Relaxed structures from a DFT study of gaseous SiMe3(CF3); name: trimethyl(trifluoromethyl)silane

They can include metastable forms and fragments. An ion may have rearranged or come apart. Learned potentials proposed many of the starting structures.

The neutral form of SiMe3(CF3) (4 C, 3 F, 9 H and 1 Si atoms, singlet), relaxed in ωB97X-D3(BJ):
17
pbc="F F F"
Si 0.012 -0.098 0.073
C -1.645 -0.947 0.104
H -1.611 -1.834 0.758
H -1.938 -1.278 -0.904
H -2.427 -0.273 0.485
C 0.498 0.584 1.736
H -0.278 1.262 2.125
H 1.442 1.145 1.671
H 0.634 -0.232 2.465
C 1.343 -1.157 -0.684
H 1.521 -2.053 -0.068
H 1.056 -1.49 -1.693
H 2.291 -0.603 -0.762
F -0.543 1.085 -2.358
C -0.185 1.434 -1.092
F -1.136 2.303 -0.651
F 0.966 2.152 -1.204

The cation of SiMe3(CF3) (4 C, 3 F, 9 H and 1 Si atoms, charge +1, doublet), relaxed in ωB97X-D3(BJ):
17
pbc="F F F"
Si 0.067 -0.379 0.266
C -1.647 -1.01 0.112
H -1.706 -1.946 0.7
H -1.911 -1.257 -0.927
H -2.388 -0.313 0.532
C 0.543 0.538 1.78
H -0.265 1.188 2.146
H 1.464 1.124 1.641
H 0.746 -0.213 2.567
C 1.382 -1.118 -0.776
H 1.686 -2.067 -0.294
H 1.026 -1.364 -1.788
H 2.276 -0.48 -0.836
F -0.65 1.153 -2.3
C -0.281 1.623 -1.14
F -1.216 2.292 -0.523
F 0.873 2.229 -1.161
